Relaxed structures: amorphous SiO2/HfO2 with an oxide layer of 75% Pb and 25% Nb

Each slab has the added oxide between SiO2 below and HfO2 above. Learned potentials melted, quenched and relaxed it. DFT then relaxed only its middle, for up to 12 steps.

A slab (Hf24Nb2O107Pb6Si24), relaxed in r2SCAN:
163
Lattice="10.5 0 0 0 10.5 0 0 0 29" pbc="T T F"
O 7.792 6.409 5.011
O 9.318 0.576 5.125
O 5.131 6.697 5.119
O 0.735 9.336 5.149
O 4.4 3.028 5.202
O 6.5 4.325 5.164
O 9.634 3.344 5.295
O 7.236 1.981 5.45
O 1.735 3.892 5.387
O 2.828 7.731 5.409
O 10.344 5.91 5.503
Si 6.416 5.857 5.586
Si 8.843 1.992 5.785
Si 5.953 2.95 5.766
O 9.013 8.357 5.765
Si 0.259 4.372 5.906
Si 9.833 9.723 5.861
Si 9.035 6.769 5.967
Si 2.049 9.017 6.006
Si 3.193 3.701 6.115
O 2.794 10.474 6.114
Si 3.943 6.858 6.222
O 3.531 5.275 6.596
O 3.059 2.506 7.237
O 6.294 5.914 7.215
O 9.304 1.963 7.354
O 5.747 2.725 7.355
Si 2.815 0.906 7.466
O 0.318 4.396 7.533
O 8.743 6.346 7.539
O 4.352 7.884 7.458
O 1.593 8.544 7.489
O 9.842 10.011 7.461
Si 10.226 0.905 8.188
O 1.346 0.961 8.157
Si 7.461 5.685 8.317
O 3.918 0.04 8.352
O 7.516 4.09 8.634
Si 4.285 8.95 8.705
Si 6.246 3.1 8.843
O 1.663 6.25 8.838
Si 0.593 5.051 8.962
Si 1.65 7.879 8.976
O 5.721 8.9 9.438
O 7.021 6.543 9.595
O 3.046 8.409 9.626
O 9.825 0.96 9.733
O 6.857 1.886 9.729
O 5.085 3.77 9.776
O 9.769 5.462 9.831
O 0.375 8.271 9.851
O 0.915 3.832 10.085
Si 6.858 8.026 10.222
O 8.299 8.761 10.182
Pb 2.357 1.903 11.031
O 8.664 3.429 10.985
Si 10.019 4.263 10.975
Si 9.713 8.509 10.953
Si 7.489 2.328 11.173
Si 9.811 0.862 11.379
Si 4.998 3.918 11.436
O 5.206 5.468 11.838
O 6.416 7.837 11.754
O 10.153 9.835 11.773
O 8.252 1.091 11.855
O 0.337 1.937 11.973
O 6.301 3.05 12.017
O 3.644 3.344 12.042
O 9.493 7.33 12.031
O 10.309 4.871 12.415
Si 5.713 6.732 12.719
Si 10.385 6.395 13.048
O 1.358 6.92 13.248
O 4.455 7.532 13.383
O 4.034 10.449 13.844
O 6.713 6.262 13.889
Pb 7.998 4.114 14.475
O 9.66 6.28 14.526
Nb 4.255 8.93 14.698
O 7.335 1.256 14.831
Pb 8.037 8.114 14.817
Pb 4.478 2.134 15.301
Pb 1.44 6.459 15.495
Pb 4.566 5.513 15.558
O 5.881 8.905 15.684
O 2.999 3.859 15.844
O 6.109 3.872 15.804
O 2.771 8.642 15.794
O 9.488 2.81 15.924
O 9.55 10.002 15.868
Nb 8.554 1.125 16.078
O 7.974 7.755 17.455
O 4.498 2.408 17.638
O 0.87 4.942 17.557
O 8.009 4.887 17.573
O 0.828 7.674 17.574
O 4.387 10.206 17.571
O 7.784 10.317 17.553
O 7.828 2.296 17.666
O 4.51 4.937 17.737
O 4.455 7.644 17.706
O 1.009 10.168 17.713
O 0.989 2.442 17.751
Hf 2.632 3.748 17.878
Hf 9.742 3.716 17.927
Hf 2.691 9.024 17.933
Hf 6.098 9.006 17.874
Hf 9.732 9.105 17.851
Hf 6.25 3.791 17.974
Hf 7.988 6.402 19.092
Hf 0.98 1.088 19.206
Hf 4.411 1.095 19.188
Hf 0.896 6.365 19.164
Hf 4.453 6.357 19.227
O 9.63 0.018 19.308
Hf 7.837 1.064 19.281
O 2.649 5.266 19.317
O 6.273 5.269 19.407
O 9.688 5.254 19.403
O 6.126 10.438 19.421
O 2.726 10.473 19.459
O 2.747 2.515 19.62
O 6.2 2.521 19.642
O 9.634 2.536 19.607
O 2.643 7.781 19.594
O 6.253 7.788 19.564
O 9.654 7.813 19.573
O 0.937 1.398 21.303
O 4.435 1.399 21.303
O 7.936 1.399 21.305
O 0.937 6.649 21.295
O 4.438 6.65 21.295
O 7.939 6.65 21.297
O 0.938 3.925 21.493
O 4.434 3.925 21.49
O 7.936 3.926 21.493
O 0.937 9.176 21.493
O 4.442 9.178 21.492
O 7.94 9.179 21.489
Hf 2.686 2.808 21.785
Hf 6.185 2.81 21.783
Hf 9.686 2.81 21.784
Hf 2.69 8.062 21.776
Hf 6.19 8.062 21.776
Hf 9.688 8.061 21.779
Hf 0.938 0.145 22.887
Hf 4.44 0.145 22.886
Hf 7.939 0.146 22.887
Hf 0.939 5.397 22.881
Hf 4.436 5.398 22.879
Hf 7.937 5.398 22.881
O 2.686 6.69 23.248
O 2.685 1.438 23.261
O 6.183 1.442 23.259
O 9.689 1.44 23.259
O 2.688 4.248 23.31
O 6.185 4.252 23.305
O 9.686 4.25 23.308
O 6.188 6.693 23.25
O 9.69 6.691 23.253
O 2.69 9.496 23.306
O 6.192 9.498 23.308
O 9.686 9.497 23.311

A slab (Hf24Nb2O107Pb6Si24), relaxed in r2SCAN:
163
Lattice="10.5 0 0 0 10.5 0 0 0 30" pbc="T T F"
O 3.676 7.601 5.369
O 3.082 10.198 5.503
O 5.307 5.463 5.584
O 2.122 2.226 5.665
O 2.661 4.949 5.659
O 0.123 4.007 5.861
O 5.762 9.239 5.876
Si 3.829 6.07 5.966
Si 4.127 9.036 6.048
O 0.396 0.261 6.094
O 7.866 4.524 6.118
O 7.292 7.121 6.109
Si 1.979 0.696 6.241
O 8.884 2.026 6.219
Si 1.704 3.715 6.222
O 8.358 9.813 6.173
Si 9.169 3.607 6.543
Si 6.698 5.622 6.465
Si 7.172 8.71 6.542
Si 9.377 0.523 6.671
O 3.804 6.419 7.549
O 4.008 9.13 7.665
O 2.336 0.606 7.836
O 1.901 3.538 7.825
O 6.119 5.39 8.017
O 9.402 3.874 8.128
O 7.287 8.563 8.176
O 9.405 0.626 8.298
O 8.967 6.445 8.412
Si 4.685 5.792 8.74
Si 3.455 10.267 8.66
Si 9.754 5.168 9.033
O 0.86 5.498 9.085
Si 8.414 7.812 9.086
O 4.608 0.813 9.183
O 9.758 8.731 9.235
Si 2.039 4.269 9.333
O 3.715 4.594 9.262
Si 9.737 10.294 9.626
O 2.897 9.39 9.92
O 1.655 2.755 10.026
O 5.085 6.778 9.958
O 0.632 0.328 10.238
O 9.222 4.915 10.536
O 7.809 7.626 10.545
Si 4.671 1.346 10.777
O 8.663 10.461 10.837
Si 0.802 1.788 10.92
O 9.797 2.372 11.082
O 2.134 4.825 11.085
O 6.208 1.552 11.209
O 3.944 2.707 11.346
Si 3.223 9.3 11.494
Si 9.166 3.738 11.623
Si 4.947 6.718 11.564
O 4.12 0.139 11.761
Si 3.36 4.156 11.911
O 3.909 7.908 11.949
O 7.601 3.549 12.043
O 4.571 5.23 12.017
Si 7.719 7.637 12.14
O 1.385 1.43 12.437
Si 8.603 10.378 12.448
O 6.278 6.968 12.456
O 1.92 9.339 12.462
Si 6.813 2.215 12.558
O 8.883 6.791 12.834
O 7.659 9.121 12.788
Pb 0.744 5.972 12.914
O 9.919 4.199 12.968
O 7.944 1.186 13.132
Si 1.111 0.017 13.226
O 10.043 10.161 13.167
O 2.82 4.021 13.44
O 5.842 2.558 13.793
Pb 8.089 5.169 14.145
Pb 3.568 2.217 14.36
O 1.668 0.087 14.767
O 10.086 5.809 15.126
Pb 6.373 1.609 16.058
Pb 2.422 6.463 16.277
O 4.414 2.975 16.446
Pb 5.804 5.171 16.578
O 7.869 6.104 16.57
O 3.239 8.699 16.656
Nb 2.058 10.168 16.661
O 7.268 3.399 16.881
Nb 9.674 5.791 16.933
O 0.29 4.218 17.087
O 0.365 9.809 17.138
O 0.524 7.168 17.21
O 2.654 1.2 17.571
Hf 3.922 2.788 18.404
O 2.897 6.488 18.401
O 5.768 1.745 18.547
O 5.697 7.014 18.643
O 9.074 2.029 18.697
O 5.48 4.316 18.707
O 9.007 4.617 18.748
O 8.975 7.186 18.66
O 5.612 9.528 18.734
Hf 0.12 8.496 18.798
O 8.888 9.667 18.807
Hf 0.203 3.294 18.872
O 2.229 3.857 18.861
O 2.146 9.309 18.856
Hf 7.336 3.101 18.975
Hf 3.962 8.2 19.007
Hf 7.281 8.304 19.177
O 0.611 1.548 19.992
O 3.748 1.522 20.066
O 0.541 6.834 20.087
Hf 5.61 0.461 20.196
Hf 9.136 0.58 20.201
Hf 2.289 5.541 20.162
Hf 2.152 0.292 20.281
Hf 5.574 5.662 20.285
Hf 9.168 5.868 20.315
O 7.352 1.603 20.465
O 0.307 4.357 20.644
O 3.892 6.92 20.576
O 7.361 6.896 20.602
O 7.321 4.349 20.666
O 0.284 9.601 20.662
O 3.919 9.557 20.701
O 7.278 9.592 20.74
O 3.928 4.378 20.759
O 2.114 0.244 22.359
O 5.614 0.247 22.354
O 9.105 0.246 22.356
O 2.116 5.496 22.363
O 5.619 5.499 22.365
O 9.108 5.497 22.367
O 2.119 2.967 22.552
O 5.616 2.97 22.558
O 9.114 2.97 22.555
O 2.118 8.217 22.555
O 5.62 8.216 22.558
O 9.117 8.217 22.555
Hf 0.367 4.084 22.844
Hf 3.868 4.083 22.846
Hf 7.365 4.087 22.849
Hf 0.366 9.332 22.84
Hf 3.869 9.331 22.839
Hf 7.367 9.333 22.839
Hf 2.117 1.494 23.942
Hf 5.615 1.493 23.942
Hf 9.113 1.496 23.941
Hf 2.118 6.747 23.947
Hf 5.619 6.746 23.952
Hf 9.116 6.747 23.951
O 0.359 0.199 24.312
O 3.869 0.197 24.312
O 7.362 0.2 24.313
O 0.368 5.45 24.319
O 3.867 5.449 24.321
O 7.364 5.45 24.329
O 0.368 2.64 24.364
O 3.864 2.639 24.371
O 7.365 2.642 24.371
O 0.367 7.892 24.369
O 3.868 7.891 24.369
O 7.37 7.895 24.374

A slab (Hf24Nb2O107Pb6Si24), relaxed in r2SCAN:
163
Lattice="10.5 0 0 0 10.5 0 0 0 30" pbc="T T F"
O 2.317 4.683 5.342
O 4.77 3.497 5.536
O 10.159 4.002 5.505
O 4.715 6.122 5.613
O 7.372 3.883 5.895
Si 3.841 4.795 5.935
O 1.594 2.268 6.116
Si 1.159 3.825 6.131
O 6.919 7.622 6.147
O 6.469 1.469 6.368
Si 6.066 3.047 6.419
O 2.811 0.039 6.489
Si 8.874 3.632 6.456
O 8.157 9.908 6.489
Si 5.41 7.195 6.623
O 8.982 2.022 6.75
O 4.389 8.449 6.691
O 9.612 7.793 6.903
Si 7.846 0.887 7.045
Si 8.081 8.376 7.03
Si 2.26 1.358 7.265
Si 3.17 9.232 7.382
O 3.602 4.779 7.534
O 1.856 8.238 7.548
O 1.033 4.197 7.718
O 8.996 4.578 7.779
O 5.712 3.369 7.991
Si 0.318 7.854 8.024
O 3.384 2.216 8.077
O 5.585 6.609 8.138
O 1.217 0.791 8.368
Si 4.162 3.597 8.476
O 7.768 0.681 8.631
Si 10.361 4.846 8.632
O 7.567 8.204 8.59
O 0.245 6.421 8.798
O 3.718 9.927 8.758
O 10.392 9.069 9
Si 6.519 7.155 9.339
Si 0.865 10.199 9.652
O 5.539 1.328 9.757
Si 7.149 1.41 9.915
O 4.113 4.492 9.889
Si 4.298 0.286 10.028
O 7.719 2.928 9.975
O 10.046 4.215 10.091
O 7.473 6.295 10.345
O 5.193 7.276 10.317
O 1.865 9.128 10.518
O 3.056 1.146 10.65
O 10.449 0.518 10.66
Si 4.407 5.88 10.784
Si 8.831 3.533 10.976
O 4.975 9.806 11.127
O 7.844 0.717 11.211
O 2.978 6.59 11.251
Si 2.308 8.091 11.718
Si 9.419 0.863 11.86
O 5.487 5.328 11.886
Si 7.074 5.742 11.886
O 9.591 2.492 11.966
O 8.086 4.489 12.014
Si 2.913 1.659 12.241
Pb 1.267 4.541 12.249
Pb 7.745 8.891 12.312
O 2.98 3.239 12.434
O 1.067 7.628 12.661
O 3.325 8.845 12.73
Si 4.581 9.897 12.745
O 1.661 0.97 12.937
O 4.318 1.024 12.868
O 7.459 6.715 13.089
O 9.335 10.418 13.125
O 5.894 9.402 13.538
O 0.491 5.282 14.242
Nb 0.866 7.022 14.551
Pb 1.631 10.396 14.877
O 3.849 10.149 14.959
O 5.211 6.825 15.105
Pb 4.515 1.913 15.371
Pb 7.421 6.217 15.472
O 2.42 7.068 15.489
O 10.018 7.821 15.493
Hf 5.305 8.868 15.628
O 7.273 8.476 15.799
O 2.202 1.86 15.866
O 2.737 4.382 16.105
Pb 8.951 9.772 16.296
Hf 3.998 5.939 16.476
Si 1.754 3.221 16.63
O 5.688 0.307 16.786
O 0.195 3.681 16.773
O 5.371 4.439 16.803
O 4.55 7.998 17.243
O 1.938 3.021 18.287
O 9.262 8.958 18.304
O 1.566 9.042 18.442
O 6.901 2.367 18.506
O 4.205 5.868 18.541
O 9.48 5.991 18.477
Nb 5.716 0.671 18.643
O 1.527 6.002 18.551
O 6.71 6.016 18.65
Hf 0.257 4.406 18.664
O 6.701 9.377 18.688
Hf 5.503 4.127 18.81
O 4.427 2.192 18.861
Hf 0.19 7.658 18.912
Hf 5.474 7.666 19.017
O 4.279 10.125 19.25
O 9.25 3.927 19.906
O 9.175 0.682 20.009
Hf 2.61 9.389 20.038
Hf 2.783 2.556 20.071
Hf 2.854 5.93 20.113
Hf 8.126 5.911 20.072
Hf 8.224 9.399 20.059
Hf 8.09 2.292 20.162
O 4.016 4.203 20.312
O 3.947 7.691 20.285
O 9.312 7.656 20.444
O 6.628 0.7 20.531
O 1.888 0.75 20.519
O 1.444 4.181 20.51
O 6.774 4.186 20.53
O 1.442 7.625 20.604
O 6.8 7.646 20.612
O 2.664 2.425 22.224
O 7.914 2.422 22.227
O 2.659 5.932 22.221
O 7.911 5.921 22.226
O 2.666 9.423 22.219
O 7.917 9.416 22.227
O 0.138 2.425 22.415
O 5.391 2.423 22.421
O 0.135 5.925 22.415
O 5.386 5.923 22.418
O 0.14 9.424 22.414
O 5.391 9.423 22.42
Hf 1.256 0.674 22.705
Hf 6.506 0.672 22.713
Hf 1.252 4.177 22.706
Hf 6.503 4.175 22.712
Hf 1.255 7.675 22.703
Hf 6.504 7.673 22.711
Hf 3.919 2.422 23.808
Hf 9.171 2.422 23.808
Hf 3.916 5.924 23.806
Hf 9.169 5.923 23.807
Hf 3.919 9.422 23.805
Hf 9.174 9.42 23.807
O 2.627 0.675 24.176
O 5.067 0.672 24.233
O 7.88 0.675 24.182
O 10.32 0.672 24.228
O 2.624 4.178 24.177
O 5.064 4.174 24.234
O 7.877 4.175 24.181
O 10.318 4.174 24.23
O 2.626 7.679 24.177
O 5.067 7.671 24.233
O 7.877 7.672 24.184
O 10.319 7.673 24.23

A slab (Hf24Nb2O107Pb6Si24), relaxed in r2SCAN:
163
Lattice="10.5 0 0 0 10.5 0 0 0 30" pbc="T T F"
O 1.498 8.148 5.355
O 4.139 8.991 5.484
O 9.318 9.075 5.457
O 6.758 9.815 5.724
O 3.448 6.298 5.775
Si 2.994 7.885 5.958
Si 0.307 8.926 6.146
O 0.81 10.486 6.249
Si 5.265 9.789 6.41
Si 8.231 9.89 6.383
O 5.073 0.924 6.585
O 8.931 0.849 6.774
O 4.364 3.748 6.815
O 0.397 2.699 7.027
Si 3.603 5.219 7.035
Si 0.012 1.104 7.137
Si 4.455 2.186 7.422
O 2.082 4.79 7.466
O 2.952 1.601 7.62
O 2.825 8.132 7.565
O 10.45 8.149 7.564
O 5.263 8.869 7.788
O 8.076 9.159 7.816
Si 1.056 3.74 8.136
O 4.382 6.175 8.143
O 8.307 6.559 8.235
Si 4.171 7.804 8.424
Si 9.045 8.014 8.394
O 0.596 0.721 8.636
O 5.297 2.321 8.821
O 6.665 4.502 8.936
O 10.365 4.466 8.942
Si 2.056 1.378 8.954
O 1.751 2.916 9.346
Si 7.667 5.707 9.571
Si 5.43 3.723 9.711
O 3.896 4.338 9.917
O 4.064 8.262 9.936
O 9.294 8.367 9.931
O 2.941 0.621 10.042
Si 10.183 4.226 10.527
O 8.827 5.155 10.645
O 6.7 6.557 10.563
O 9.789 2.726 10.99
Pb 4.835 0.516 11.077
Si 2.815 4.75 11.144
O 1.164 4.566 11.222
O 8.863 0.219 11.253
O 5.802 3.299 11.255
O 2.917 6.347 11.265
Si 8.734 9.083 11.266
Si 3.521 7.804 11.386
O 7.212 8.688 11.589
O 0.884 0.752 11.788
O 2.324 8.798 11.809
Si 9.86 1.358 11.875
Si 6.417 7.182 12.121
O 4.87 7.911 12.296
O 9.819 8.495 12.334
O 3.557 4.085 12.433
Si 1.922 10.229 12.498
Si 5.216 4.107 12.613
O 5.847 5.575 12.671
O 3.357 0.355 12.912
O 9.476 1.735 13.402
O 7.216 7.38 13.623
Si 10.322 8.691 13.837
O 5.498 3.085 13.857
O 1.065 9.764 13.855
O 6.575 9.99 14.222
O 0.392 7.333 14.46
Si 7.443 8.671 14.629
O 9.02 9.247 14.668
Pb 4.382 9.487 14.672
Pb 7.868 1.439 14.915
Pb 0.453 3.656 14.855
O 4.133 4.804 15.336
O 4.394 1.041 15.418
O 9.555 5.267 15.44
Nb 4.495 2.855 15.592
Si 0.144 6.428 15.798
O 1.51 5.587 16.087
Pb 7.097 5.867 16.073
O 7.029 8.133 16.076
Pb 1.273 0.782 16.291
O 9.923 2.261 16.441
O 2.691 2.726 16.569
O 5.92 3.034 16.731
Hf 3.441 5.837 16.797
O 2.823 7.834 16.889
O 10.133 7.387 16.966
O 5.246 6.621 17.371
O 7.853 1.39 18.313
O 3.784 4.537 18.32
O 0.988 1.477 18.404
O 7.825 6.692 18.358
Hf 9.609 2.635 18.498
O 0.755 3.987 18.523
O 7.96 3.954 18.451
O 0.866 9.361 18.468
O 4.323 9.458 18.465
O 4.394 1.843 18.642
O 7.838 9.162 18.593
Hf 6.315 2.614 18.713
Hf 2.575 2.815 18.743
Hf 6.056 7.928 18.732
Hf 9.506 7.968 18.736
Nb 2.579 8.319 18.654
O 1.431 6.834 19.129
O 3.913 7.164 19.513
Hf 7.878 5.344 19.939
Hf 7.882 0.087 20.005
Hf 4.381 0.257 20.037
Hf 0.864 0.188 20.059
O 9.616 1.3 20.088
Hf 0.706 5.234 20.07
Hf 4.448 5.368 20.084
O 9.572 6.506 20.138
O 6.185 6.498 20.209
O 6.204 1.258 20.265
O 2.579 1.392 20.295
O 6.041 3.988 20.307
O 9.55 3.987 20.488
O 2.594 4.216 20.485
O 6.045 9.251 20.471
O 9.647 9.272 20.477
O 2.573 9.354 20.473
O 0.845 5.181 22.145
O 4.345 5.177 22.148
O 7.827 5.18 22.15
O 4.329 10.424 22.145
O 7.848 10.426 22.15
O 0.844 10.432 22.15
O 4.338 2.648 22.331
O 0.839 2.658 22.348
O 7.833 2.654 22.337
O 0.844 7.904 22.337
O 4.342 7.9 22.339
O 7.845 7.904 22.347
Hf 2.591 3.771 22.628
Hf 6.084 3.773 22.633
Hf 9.586 3.769 22.63
Hf 2.592 9.022 22.631
Hf 6.091 9.015 22.629
Hf 9.595 9.023 22.636
Hf 0.84 1.185 23.734
Hf 4.336 1.184 23.726
Hf 7.836 1.187 23.728
Hf 0.843 6.437 23.728
Hf 4.341 6.434 23.732
Hf 7.84 6.433 23.734
O 2.593 5.144 24.1
O 6.086 5.141 24.11
O 9.589 5.144 24.096
O 2.587 10.393 24.106
O 6.086 10.393 24.092
O 9.593 10.395 24.108
O 2.593 2.336 24.157
O 6.083 2.334 24.157
O 9.582 2.334 24.156
O 2.591 7.586 24.158
O 6.09 7.583 24.159
O 9.596 7.584 24.16

A slab (Hf24Nb2O107Pb6Si24), relaxed in r2SCAN:
163
Lattice="10.5 0 0 0 10.5 0 0 0 30" pbc="T T F"
O 9.98 6.447 5.311
O 8.835 9.25 5.332
O 8.344 1.584 5.738
O 1.002 4.284 5.657
Si 9.176 7.733 5.949
O 4.013 0.08 6.113
O 3.7 4.014 6.074
O 8.813 4.104 6.053
O 7.734 7.048 6.142
O 5.351 8.254 6.105
O 2.123 1.965 6.178
Si 10.143 5.045 6.151
Si 8.335 0.041 6.261
O 6.27 3.27 6.323
Si 2.203 3.553 6.483
O 1.362 9.98 6.537
Si 7.845 2.907 6.574
O 6.756 10.362 6.6
O 5.545 5.747 6.693
Si 5.262 9.753 6.729
Si 2.582 0.539 6.765
Si 6.294 7.138 6.822
Si 5.084 4.227 6.891
O 10.095 8.07 7.246
O 9.394 0.018 7.516
Si 0.196 9.522 7.602
O 10.331 5.324 7.754
O 1.98 3.914 8.071
O 7.871 2.614 8.189
O 4.989 9.603 8.316
O 2.798 0.661 8.364
O 6.611 7.559 8.37
O 4.756 4.007 8.46
Si 0.583 4.335 8.8
O 10.26 2.956 8.973
O 0.914 9.46 9.05
Si 6.086 8.824 9.267
Si 8.73 2.898 9.516
O 5.562 1.671 9.566
O 7.16 9.989 9.62
Si 2.13 10.413 9.654
Si 4.813 3.105 9.832
Pb 2.959 7.403 9.939
O 8.511 4.344 10.236
O 0.892 5.07 10.169
Si 6.776 0.897 10.349
O 3.304 3.038 10.448
O 3.147 9.468 10.405
O 8.182 1.705 10.468
O 1.593 1.058 10.675
O 5.612 8.209 10.677
O 5.76 3.712 11.006
O 1.2 7.482 11.259
Si 2.569 2.042 11.52
Si 0.842 5.959 11.533
Si 8.696 4.675 11.834
O 6.28 0.543 11.851
O 9.824 5.816 12.112
O 3.8 1.278 12.198
O 4.147 6.952 12.227
Si 5.362 8.079 12.31
O 7.259 5.19 12.423
O 2.071 5.322 12.401
O 9.143 3.319 12.534
Si 6.033 4.112 12.554
O 1.707 2.651 12.735
Pb 8.758 8.964 12.703
Si 4.974 0.406 12.809
O 4.543 9.363 12.882
O 4.609 4.616 13.123
Si 3.45 5.76 13.115
O 6.659 7.85 13.199
O 6.599 3.015 13.623
O 8.464 0.399 13.736
Hf 8.64 2.219 14.094
O 5.213 0.898 14.322
Si 1.527 2.406 14.344
O 3.124 6.203 14.605
O 10.054 8.747 14.575
Pb 1.879 9.062 14.629
O 1.985 0.909 14.83
O 10.467 2.495 14.807
O 2.315 3.502 15.244
Nb 5.739 2.276 15.528
O 5.012 3.902 15.827
Pb 6.802 6.149 15.778
O 7.609 2.419 15.982
Hf 3.23 5.021 16.244
Hf 9.595 9.168 16.476
O 4.748 6.446 16.747
O 8.334 7.57 16.793
O 1.089 9.181 16.806
O 9.27 0.575 17.04
O 5.124 1.304 16.983
Pb 1.162 1.357 17.071
O 2.003 6.088 17.324
Hf 8.257 2.111 18.084
O 3.294 3.67 18.17
O 9.826 3.241 18.282
O 6.839 5.929 18.312
O 6.568 8.504 18.436
O 6.449 3.053 18.469
O 9.965 6.11 18.497
O 3.223 8.272 18.477
O 9.879 8.568 18.523
Hf 4.99 7.223 18.55
Hf 1.223 7.416 18.561
Hf 4.465 2.047 18.735
Nb 8.365 7.178 18.85
O 2.759 0.834 18.895
O 7.93 0.619 19.408
O 4.712 5.706 19.816
O 5.028 0.459 19.871
Hf 6.586 4.511 19.893
Hf 10.058 4.504 19.867
Hf 3.255 9.689 19.927
Pb 10.235 10.45 19.919
Hf 2.925 4.578 19.969
O 1.476 5.944 19.983
Hf 6.624 9.759 20
O 8.29 5.77 20.245
O 1.447 8.721 20.317
O 4.731 3.233 20.425
O 8.313 3.273 20.362
O 1.285 3.36 20.405
O 8.206 8.409 20.42
O 4.887 8.459 20.441
O 3.064 4.426 22.057
O 6.569 4.431 22.059
O 10.066 4.428 22.053
O 3.08 9.68 22.064
O 6.575 9.682 22.069
O 10.071 9.677 22.066
O 10.071 1.903 22.248
O 3.071 1.904 22.254
O 6.571 1.908 22.26
O 3.071 7.157 22.251
O 6.57 7.158 22.259
O 10.071 7.156 22.252
Hf 1.32 3.022 22.538
Hf 4.82 3.022 22.545
Hf 8.322 3.023 22.541
Hf 1.321 8.273 22.546
Hf 4.822 8.274 22.551
Hf 8.322 8.276 22.551
Hf 3.072 0.438 23.645
Hf 6.572 0.44 23.65
Hf 10.073 0.44 23.644
Hf 3.067 5.687 23.638
Hf 6.569 5.688 23.643
Hf 10.068 5.686 23.636
O 1.317 4.397 24.007
O 4.818 4.397 24.012
O 8.32 4.398 24.01
O 1.324 9.648 24.015
O 4.823 9.65 24.02
O 8.323 9.649 24.023
O 1.319 1.59 24.069
O 4.819 1.59 24.074
O 8.326 1.591 24.071
O 1.319 6.837 24.067
O 4.816 6.836 24.074
O 8.322 6.838 24.071

A slab (Hf24Nb2O107Pb6Si24), relaxed in r2SCAN:
163
Lattice="10.5 0 0 0 10.5 0 0 0 30" pbc="T T F"
O 6.786 10.088 5.372
O 1.712 0.873 5.501
O 9.535 0.22 5.578
O 4.285 0.281 5.566
O 4.627 8.132 5.632
O 7.779 2.079 5.932
O 3.583 2.873 5.924
O 4.343 5.45 5.879
O 2.183 6.984 5.947
Si 5.308 9.598 5.983
Si 8.001 0.454 6.11
Si 3.167 1.306 6.133
Si 0.483 0.132 6.312
Si 3.774 6.914 6.343
O 9.868 6.897 6.257
O 8.024 4.979 6.523
O 0.832 9.074 6.586
Si 4.42 4.039 6.707
Si 0.841 7.464 6.735
Si 7.532 3.424 6.856
O 5.934 3.531 6.914
Si 8.569 6.41 7.146
O 7.524 7.674 7.388
O 5.565 9.463 7.58
O 7.997 10.326 7.64
O 3.092 1.121 7.738
O 0.487 0.898 7.759
O 3.866 6.94 7.988
Si 7.041 9.083 8.142
O 8.294 2.97 8.207
O 3.903 4.361 8.221
O 1.005 6.893 8.259
Si 1.804 0.98 8.704
O 9.058 6.115 8.656
Si 3.947 5.738 9.094
Si 10.411 6.588 9.418
O 2.07 10.164 9.575
O 1.584 2.214 9.734
O 6.805 8.899 9.73
Si 8.021 2.822 9.766
O 5.338 5.328 9.984
O 9.349 2.051 10.242
O 2.799 5.903 10.182
O 10.333 7.978 10.274
O 6.777 1.897 10.36
O 7.742 4.307 10.373
O 0.329 5.366 10.408
O 4.478 10.019 10.693
Si 5.65 8.872 10.916
Si 2.909 10.175 10.973
Si 6.407 4.882 11.12
Si 1.745 5.272 11.201
O 4.818 7.571 11.208
Si 1.749 2.303 11.352
Si 0.304 8.901 11.519
O 9.946 10.278 11.517
O 2.768 1.113 11.738
Si 9.566 1.353 11.674
O 2.221 3.805 11.668
O 1.932 9.103 11.757
Si 6.664 1.997 12.002
O 6.103 3.548 12.178
O 0.398 2.078 12.251
O 6.493 9.306 12.266
O 6.685 5.853 12.373
O 8.21 1.678 12.521
O 1.666 6.159 12.537
O 5.676 1.142 12.913
O 10.393 8.107 12.871
Pb 4.146 7.315 13.431
Si 0.732 6.912 13.648
Si 5.888 10.151 13.562
Nb 6.34 4.758 14.149
Pb 8.015 7.728 14.094
O 4.549 9.459 14.118
O 10.139 5.976 14.322
O 1.745 7.696 14.618
O 7.088 10.102 14.641
O 4.893 3.914 14.697
O 7.844 4.085 14.942
O 6.115 6.522 14.863
Pb 1.007 10.026 15.035
Pb 0.46 4.169 15.384
O 2.341 5.362 15.936
O 3.789 1.154 15.988
O 9.671 9.583 16.212
O 7.805 7.814 16.345
O 4.235 7.596 16.525
O 2.122 9.086 16.633
Hf 7.784 10.389 16.566
O 7.945 1.81 16.664
Nb 2.343 7.076 16.691
Hf 3.992 9.943 16.833
Pb 3.943 3.166 16.891
Hf 7.993 3.753 17.093
O 6.355 5 17.108
O 0.43 6.896 17.102
Hf 6.126 6.926 17.173
O 5.989 9.655 17.346
O 9.853 4.47 17.35
Hf 9.355 8.066 17.75
O 3.289 0.003 18.511
O 8.329 9.727 18.459
O 2.563 6.621 18.573
O 1.9 3.803 18.718
O 7.726 7.072 18.657
Hf 0.712 5.446 18.91
O 7.622 3.459 18.968
O 5.196 7.537 19.11
Hf 6.552 9.091 19.445
O 4.627 2.66 19.451
O 10.199 7.371 19.48
O 9.838 4.928 20.203
Hf 3.048 3.512 20.34
O 5.356 10.279 20.322
Hf 6.239 3.51 20.387
Hf 3.639 6.779 20.38
Pb 9.418 2.6 20.488
O 4.604 4.981 20.492
Hf 8.61 6.626 20.536
Hf 3.432 10.456 20.457
O 2.086 5.373 20.834
O 2.373 1.671 20.946
O 2.73 8.613 20.857
O 7.268 1.931 21.022
O 7.289 5.183 21.014
O 7.549 8.388 20.975
O 3.514 3.418 22.617
O 8.765 3.414 22.613
O 3.514 6.917 22.616
O 8.763 6.913 22.614
O 3.514 10.415 22.616
O 8.763 10.413 22.614
O 0.986 3.414 22.812
O 6.236 3.413 22.811
O 0.986 6.916 22.811
O 6.235 6.913 22.809
O 0.986 10.416 22.811
O 6.235 10.414 22.809
Hf 2.098 1.665 23.1
Hf 7.348 1.664 23.096
Hf 2.099 5.167 23.1
Hf 7.349 5.164 23.096
Hf 2.1 8.666 23.099
Hf 7.348 8.665 23.096
Hf 4.763 3.414 24.201
Hf 10.011 3.413 24.2
Hf 4.762 6.913 24.2
Hf 10.011 6.913 24.199
Hf 4.762 10.413 24.201
Hf 10.012 10.413 24.2
O 0.657 1.663 24.624
O 3.465 1.667 24.574
O 5.907 1.664 24.622
O 8.714 1.667 24.571
O 0.655 5.164 24.622
O 3.465 5.17 24.576
O 5.907 5.163 24.622
O 8.715 5.165 24.572
O 0.657 8.664 24.624
O 3.465 8.667 24.575
O 5.908 8.663 24.62
O 8.714 8.665 24.571
